Tetragonal Sr2PH from first principles

Sr2PH was derived from Ca2SbH (P4/nmm; itself a constructed crystal) by replacing Sb by P, then replacing Ca by Sr.

PBEsol: plane-wave DFT (VASP), gave the structure
HSE06: hybrid DFT (VASP), relaxed for itself
MACE-MPA-0: machine-learned potential, relaxed for itself

Computing times, on virtual CPUs of a shared Intel Xeon server
Method | k-points | One run
PBEsol (VASP) | 6×6×3 | not given
r2SCAN (GPAW) | 6×6×3 | 2.9 min on 2 CPUs
TASK (VASP) | 6×6×3 | not given
Hartree-Fock (VASP) | 3×3×2 | not given
HSE06 (VASP) | 4×4×2 | not given
RPA@r2SCAN (VASP) | n/a | not given
MACE-MPA-0 | n/a | under 1 s on 1 CPU
One run is the wall time to compute the 8-atom cell from scratch, at fixed geometry with those k-points, plus any analysis of its bands, orbitals and charges, which differs between methods. Semilocal runs correct the energies, forces and stresses of HSE06 (VASP) for a coarse k-mesh, and a single run's time leaves them out. The RPA's time for a cell covers about twenty starts of its program, on the primitive cell and several k-meshes, which count as one run.

The formation energy's elemental references include orthorhombic P. The HSE06 k-mesh is coarse, which can put its gap about 0.1 eV off.

The crystal is tetragonal (P4/nmm). Its primitive cell in JSON:
{"lattice_angstrom": [[4.5832, 0.0, 0.0], [0.0, 4.5832, 0.0], [0.0, 0.0, 8.4922]], "species": ["H", "H", "Sr", "Sr", "Sr", "Sr", "P", "P"], "fractional": [[0.5, 0.0, 0.0893], [0.0, 0.5, 0.9107], [0.0, 0.0, 0.0], [0.5, 0.5, 0.0], [0.5, 0.0, 0.365], [0.0, 0.5, 0.635], [0.5, 0.0, 0.7284], [0.0, 0.5, 0.2716]]}

Property | PBEsol | HSE06 | MACE-MPA-0
Band gap (eV) | 1.13 | 1.95 | n/a
Formation energy (eV/atom) | −0.879 | −0.918 | −0.857
Volume per atom (Å³) | 22.30 | 23.00 | 23.11
Bulk modulus (GPa) | 46 | n/a | n/a
Harmonic-mean hole mass (m_e) | 0.58 | 0.60 | n/a
Shear modulus (GPa) | 28 | n/a | n/a

In PBEsol the gap is indirect; the valence edge is mainly P p; the conduction edge is mainly Sr d. Hartree-Fock typically makes a semiconductor's gap 5.9 eV too wide. Hartree-Fock in the program VASP disagrees on the band gap, giving 7.51 eV.

At 0 K, PBEsol finds no imaginary vibration at the zone centre, though MACE-MPA-0 finds it unstable against strain. The RPA's numerical error is about 5 meV per atom in a crystal with a clear gap and 15 in one without, or at times three times that, so it doesn't resolve smaller differences. In RPA@r2SCAN (VASP), at the PBEsol geometry and so with some strain energy, this crystal's formation energy from the elements is −0.994 eV/atom.